Relaxed crystal structures

Ti5Ge2Si2 (Cmce), relaxed in r2SCAN:
{"group": "Cmce", "cell": {"a": 12.778, "b": 6.72, "c": 6.643}, "sites": [["Ti", "4a", 0, 0, 0], ["Ti", "16g", 0.1326, 0.1684, 0.3305], ["Ge", "8d", 0.2072, 0, 0], ["Si", "8f", 0, 0.1279, 0.6271]]}

Ti5Ge2Si2 (Pnma), no spin, relaxed in r2SCAN:
{"group": "Pnma", "cell": {"a": 6.57, "b": 12.738, "c": 6.675}, "sites": [["Ti", "4c", 0.3244, 0.25, -0.0017], ["Ti", "8d", 0.9865, 0.1003, 0.1787], ["Ti", "8d", 0.3529, 0.8719, 0.1681], ["Si", "4c", 0.1884, 0.25, 0.3577], ["Si", "4c", 0.9487, 0.25, 0.892], ["Ge", "8d", 0.1933, 0.9614, 0.4643]]}

Hf3Ti2Ge3 (P63/mcm), relaxed in r2SCAN:
{"group": "P6_3/mcm", "cell": {"a": 7.806, "c": 5.332}, "sites": [["Hf", "6g", 0.2508, 0, 0.25], ["Ti", "4d", "1/3", "2/3", 0], ["Ge", "6g", 0.6042, 0, 0.25]]}

TiGe2 (Fddd), relaxed in LDA:
{"group": "Fddd", "origin": 2, "cell": {"a": 4.949, "b": 8.452, "c": 8.651}, "sites": [["Ti", "8a", 0.125, 0.125, 0.125], ["Ge", "16f", 0.125, 0.4563, 0.125]]}

Ti4GeSi3 (P21/m), relaxed in r2SCAN:
{"group": "P2_1/m", "cell": {"a": 5.018, "b": 3.649, "c": 13.133, "beta": 90.07}, "sites": [["Ti", "2e", 0.1252, 0.25, 0.0842], ["Ti", "2e", 0.1288, 0.25, 0.5871], ["Ti", "2e", 0.3662, 0.25, 0.8399], ["Ti", "2e", 0.3715, 0.25, 0.3413], ["Ge", "2e", 0.847, 0.25, 0.7737], ["Si", "2e", 0.6423, 0.25, 0.0223], ["Si", "2e", 0.6446, 0.25, 0.5214], ["Si", "2e", 0.8465, 0.25, 0.2735]]}

Ti5GeSi2 (I4/mcm), relaxed in r2SCAN:
{"group": "I4/mcm", "cell": {"a": 6.574, "c": 11.528}, "sites": [["Ti", "4c", 0, 0, 0], ["Ti", "16l", 0.1658, 0.6658, 0.1494], ["Ge", "4a", 0, 0, 0.25], ["Si", "8h", 0.3702, 0.8702, 0]]}

Ti5Ge (Cmmm), relaxed in r2SCAN:
{"group": "Cmmm", "cell": {"a": 3.934, "b": 13.188, "c": 3.83}, "sites": [["Ti", "2a", 0, 0, 0], ["Ti", "4i", 0, 0.3382, 0], ["Ti", "4j", 0, 0.168, 0.5], ["Ge", "2c", 0.5, 0, 0.5]]}
